Relaxed crystal structures

YC (P-6m2), relaxed in r2SCAN+rVV10:
{"group": "P-6m2", "cell": {"a": 3.896, "c": 4.949}, "sites": [["Y", "1a", 0, 0, 0], ["Y", "1d", "1/3", "2/3", 0.5], ["C", "2i", "2/3", "1/3", 0.1651]]}

YC (I4/mmm), relaxed in r2SCAN+rVV10:
{"group": "I4/mmm", "cell": {"a": 5.08, "c": 10.891}, "sites": [["Y", "4e", 0, 0, 0.2649], ["Y", "4c", 0, 0.5, 0], ["C", "4e", 0, 0, 0.0585], ["C", "4d", 0, 0.5, 0.25]]}

YC (I4/mmm), no spin, relaxed in r2SCAN+rVV10:
{"group": "I4/mmm", "cell": {"a": 5.078, "c": 10.893}, "sites": [["Y", "4c", 0, 0.5, 0], ["Y", "4e", 0, 0, 0.2353], ["C", "4d", 0, 0.5, 0.25], ["C", "4e", 0, 0, 0.4415]]}

YC (C2/m), relaxed in r2SCAN+rVV10:
{"group": "C2/m", "cell": {"a": 12.123, "b": 3.582, "c": 11.472, "beta": 110.03}, "sites": [["Y", "4i", 0.3505, 0, 0.9394], ["Y", "4i", 0.27, 0, 0.6263], ["Y", "4i", 0.9695, 0, 0.2086], ["Y", "2d", 0, 0.5, 0.5], ["C", "2a", 0, 0, 0], ["C", "4i", 0.1129, 0, 0.4275], ["C", "4i", 0.3192, 0, 0.1341], ["C", "4i", 0.3035, 0, 0.2436]]}

YC (Cmc21), relaxed in r2SCAN+rVV10:
{"group": "Cmc2_1", "cell": {"a": 3.593, "b": 12.155, "c": 12.179}, "sites": [["Y", "4a", 0, 0.0497, 0.25], ["Y", "4a", 0, 0.2205, 0.6207], ["Y", "4a", 0, 0.2408, 0.898], ["Y", "4a", 0, 0.5104, 0.0044], ["C", "4a", 0, 0.1495, 0.0734], ["C", "4a", 0, 0.1254, 0.4364], ["C", "4a", 0, 0.4263, 0.187], ["C", "4a", 0, 0.3741, 0.2828]]}

YC (Cmc21), relaxed in r2SCAN+rVV10:
{"group": "Cmc2_1", "cell": {"a": 3.549, "b": 12.117, "c": 9.353}, "sites": [["Y", "4a", 0, 0.912, 0.25], ["Y", "4a", 0, 0.6435, 0.0689], ["Y", "4a", 0, 0.619, 0.4385], ["C", "4a", 0, 0.0157, -0.0026], ["C", "4a", 0, 0.288, 0.1598], ["C", "4a", 0, 0.2371, 0.2883]]}

YC (I-42d), relaxed in r2SCAN+rVV10:
{"group": "I-42d", "cell": {"a": 8.096, "c": 7.811}, "sites": [["Y", "16e", 0.0532, 0.2921, 0.9186], ["C", "8c", 0, 0, 0.0868], ["C", "8d", 0.3238, 0.25, 0.125]]}

YC (Pnma), relaxed in r2SCAN+rVV10:
{"group": "Pnma", "cell": {"a": 11.422, "b": 3.592, "c": 13.073}, "sites": [["Y", "4c", 0.2074, 0.25, 0.1741], ["Y", "4c", 0.119, 0.25, 0.4657], ["Y", "4c", 0.5314, 0.25, 0.789], ["Y", "4c", 0.4234, 0.25, 0.4203], ["C", "4c", 0.411, 0.25, 0.093], ["C", "4c", 0.4285, 0.25, 0.6041], ["C", "4c", 0.7104, 0.25, 0.6798], ["C", "4c", 0.825, 0.25, 0.6688]]}

YC (Pccn), relaxed in r2SCAN+rVV10:
{"group": "Pccn", "cell": {"a": 8.093, "b": 8.206, "c": 20.47}, "sites": [["Y", "4c", 0.25, 0.25, 0.0575], ["Y", "8e", 0.6502, 0.4682, 0.0604], ["Y", "8e", 0.0546, 0.6671, 0.065], ["Y", "4c", 0.25, 0.25, 0.3111], ["Y", "8e", 0.3474, 0.5315, 0.1747], ["Y", "8e", 0.9658, 0.3447, 0.1795], ["C", "4c", 0.25, 0.25, 0.4317], ["C", "8e", 0.3473, 0.5504, 0.0611], ["C", "4c", 0.25, 0.25, 0.1797], ["C", "8e", 0.6554, 0.4477, 0.1883], ["C", "8e", 0.0532, 0.6558, 0.194], ["C", "8e", 0.6003, 0.4069, 0.248]]}

YC (Pna21), relaxed in r2SCAN+rVV10:
{"group": "Pna2_1", "cell": {"a": 6.726, "b": 6.353, "c": 9.477}, "sites": [["Y", "4a", 0.4378, 0.1263, 0.25], ["Y", "4a", 0.2978, 0.6857, 0.0834], ["Y", "4a", 0.3362, 0.6851, 0.4406], ["C", "4a", -0.0123, 0.525, -0.0012], ["C", "4a", 0.0804, 0.0292, 0.1738], ["C", "4a", 0.1277, 0.8924, 0.2795]]}

YC (Cmcm), relaxed in r2SCAN+rVV10:
{"group": "Cmcm", "cell": {"a": 3.563, "b": 12.189, "c": 16.524}, "sites": [["Y", "8f", 0, 0.6561, 0.0518], ["Y", "8f", 0, 0.9016, 0.1405], ["Y", "4c", 0, 0.1736, 0.25], ["C", "8f", 0, 0.2783, 0.0937], ["C", "8f", 0, 0.5495, 0.1712], ["C", "4c", 0, 0.5232, 0.25]]}

YC (P21/c), relaxed in r2SCAN+rVV10:
{"group": "P2_1/c", "cell": {"a": 8.13, "b": 8.134, "c": 20.646, "beta": 90.05}, "sites": [["Y", "4e", 0.2599, 0.2488, 0.062], ["Y", "4e", 0.6395, 0.4403, 0.0588], ["Y", "4e", 0.85, 0.0459, 0.0596], ["Y", "4e", 0.0704, 0.6604, 0.0648], ["Y", "4e", 0.4403, 0.8555, 0.0594], ["Y", "4e", 0.2483, 0.2503, 0.3006], ["Y", "4e", 0.3521, 0.5391, 0.1743], ["Y", "4e", 0.1519, 0.9663, 0.1746], ["Y", "4e", 0.966, 0.3455, 0.1803], ["Y", "4e", 0.5434, 0.1507, 0.1741], ["C", "4e", 0.3492, 0.5512, 0.0616], ["C", "4e", 0.1454, 0.9464, 0.0615], ["C", "4e", 0.5504, 0.1495, 0.062], ["C", "4e", 0.2473, 0.2537, 0.1826], ["C", "4e", 0.6554, 0.4503, 0.1914], ["C", "4e", 0.8463, 0.055, 0.1847], ["C", "4e", 0.057, 0.6587, 0.1973], ["C", "4e", 0.45, 0.8467, 0.1926], ["C", "4e", 0.5984, 0.4034, 0.2496], ["C", "4e", 0.8967, 0.0899, 0.2456]]}

YC (Pna21), relaxed in r2SCAN+rVV10:
{"group": "Pna2_1", "cell": {"a": 20.796, "b": 8.12, "c": 8.099}, "sites": [["Y", "4a", 0.8125, 0.2604, 0.2437], ["Y", "4a", 0.8091, 0.6394, 0.4432], ["Y", "4a", 0.8093, 0.8498, 0.0444], ["Y", "4a", 0.8076, 0.0698, 0.6543], ["Y", "4a", 0.8137, 0.4414, 0.852], ["Y", "4a", 0.0499, 0.2464, 0.2488], ["Y", "4a", 0.9239, 0.3501, 0.5383], ["Y", "4a", 0.9238, 0.1501, 0.9621], ["Y", "4a", 0.932, 0.9664, 0.3426], ["Y", "4a", 0.9234, 0.544, 0.1501], ["C", "4a", 0.8123, 0.3541, 0.5496], ["C", "4a", 0.8103, 0.1514, 0.9449], ["C", "4a", 0.811, 0.5518, 0.1458], ["C", "4a", 0.932, 0.2487, 0.2515], ["C", "4a", 0.9439, 0.6528, 0.448], ["C", "4a", 0.9294, 0.8457, 0.0522], ["C", "4a", 0.9548, 0.0566, 0.6605], ["C", "4a", 0.9399, 0.4493, 0.8468], ["C", "4a", 1.0018, 0.5961, 0.4009], ["C", "4a", 0.991, 0.8911, 0.0828]]}

YC (C2/m), relaxed in r2SCAN+rVV10:
{"group": "C2/m", "cell": {"a": 12.179, "b": 3.584, "c": 14.248, "beta": 120.93}, "sites": [["Y", "4i", 0.6615, 0, 0.0525], ["Y", "4i", 0.008, 0, 0.1841], ["Y", "4i", 0.8058, 0, 0.3314], ["Y", "4i", 0.6015, 0, 0.4369], ["C", "2a", 0, 0, 0], ["C", "2c", 0, 0, 0.5], ["C", "4i", 0.1915, 0, 0.3658], ["C", "4i", 0.3439, 0, 0.1164], ["C", "4i", 0.3508, 0, 0.2127]]}

YC (Pna21), relaxed in r2SCAN+rVV10:
{"group": "Pna2_1", "cell": {"a": 21.132, "b": 8.073, "c": 8.084}, "sites": [["Y", "4a", 0.8136, 0.2555, 0.2484], ["Y", "4a", 0.8095, 0.652, 0.4365], ["Y", "4a", 0.8093, 0.8646, 0.0618], ["Y", "4a", 0.8027, 0.0709, 0.6422], ["Y", "4a", 0.8073, 0.4422, 0.8537], ["Y", "4a", 0.0444, 0.2492, 0.25], ["Y", "4a", 0.9242, 0.3525, 0.5341], ["Y", "4a", 0.9226, 0.1597, 0.9608], ["Y", "4a", 0.9258, 0.9672, 0.344], ["Y", "4a", 0.9219, 0.5488, 0.1447], ["C", "4a", 0.816, 0.3596, 0.5516], ["C", "4a", 0.8103, 0.1525, 0.9461], ["C", "4a", 0.8125, 0.5567, 0.1465], ["C", "4a", 0.9307, 0.2604, 0.238], ["C", "4a", 0.9424, 0.6598, 0.4462], ["C", "4a", 0.9285, 0.8524, 0.0543], ["C", "4a", 0.8118, 0.9581, 0.3565], ["C", "4a", 0.9459, 0.4551, 0.8409], ["C", "4a", 0.9983, 0.5996, 0.398], ["C", "4a", -0.0122, 0.8991, 0.0208]]}

YC (Cc), relaxed in r2SCAN+rVV10:
{"group": "Cc", "cell": {"a": 11.454, "b": 11.461, "c": 20.852, "beta": 90.07}, "sites": [["Y", "4a", 0.254, 0.9939, 0.062], ["Y", "4a", 0.5409, 0.9006, 0.0576], ["Y", "4a", 0.4497, 0.5982, 0.0615], ["Y", "4a", 0.364, 0.2943, 0.0573], ["Y", "4a", 0.6514, 0.2043, 0.0581], ["Y", "4a", 0.2505, 0.0012, 0.2991], ["Y", "4a", 0.4474, 0.0941, 0.1726], ["Y", "4a", 0.5586, 0.4058, 0.1721], ["Y", "4a", 0.6525, 0.6872, 0.183], ["Y", "4a", 0.3497, 0.8031, 0.1731], ["Y", "4a", 0.2454, 0.5025, 0.4365], ["Y", "4a", 0.1553, 0.7889, 0.4348], ["Y", "4a", 0.852, 0.7005, 0.4399], ["Y", "4a", 0.5486, 0.6105, 0.442], ["Y", "4a", 0.4585, 0.8971, 0.4401], ["Y", "4a", 0.2568, 0.4998, 0.2], ["Y", "4a", 0.3496, 0.6933, 0.326], ["Y", "4a", 0.6589, 0.8054, 0.3258], ["Y", "4a", 0.9421, 0.9079, 0.3167], ["Y", "4a", 0.0568, 0.5956, 0.3249], ["C", "4a", 0.4522, 0.0979, 0.0614], ["C", "4a", 0.5481, 0.4012, 0.0593], ["C", "4a", 0.3522, 0.7982, 0.0607], ["C", "4a", 0.2528, 0.0015, 0.1814], ["C", "4a", 0.5541, 0.8985, 0.191], ["C", "4a", 0.4541, 0.6036, 0.175], ["C", "4a", 0.3605, 0.3022, 0.2022], ["C", "4a", 0.6503, 0.199, 0.1951], ["C", "4a", 0.5032, 0.9019, 0.2489], ["C", "4a", 0.4825, 0.59, 0.239], ["C", "4a", 0.3493, 0.702, 0.4382], ["C", "4a", 0.653, 0.7968, 0.4379], ["C", "4a", 0.0524, 0.603, 0.4378], ["C", "4a", 0.2534, 0.4996, 0.3185], ["C", "4a", 0.1522, 0.8, 0.3111], ["C", "4a", 0.857, 0.6984, 0.3173], ["C", "4a", 0.556, 0.6091, 0.2909], ["C", "4a", 0.451, 0.8969, 0.3063], ["C", "4a", 0.1554, 0.7529, 0.2521], ["C", "4a", 0.8513, 0.7405, 0.2571]]}

YC (Pbam), relaxed in r2SCAN+rVV10:
{"group": "Pbam", "cell": {"a": 12.175, "b": 15.887, "c": 3.572}, "sites": [["Y", "4g", 0.1011, 0.135, 0], ["Y", "4g", 0.1381, 0.7459, 0], ["Y", "4g", 0.1429, 0.5191, 0], ["Y", "4h", 0.1107, 0.3301, 0.5], ["Y", "4h", 0.1421, 0.9259, 0.5], ["C", "4g", 0.2391, 0.3671, 0], ["C", "4h", 0.0106, 0.8001, 0.5], ["C", "4h", 0.0191, 0.461, 0.5], ["C", "4h", 0.2248, 0.0634, 0.5], ["C", "4h", 0.2257, 0.6388, 0.5]]}
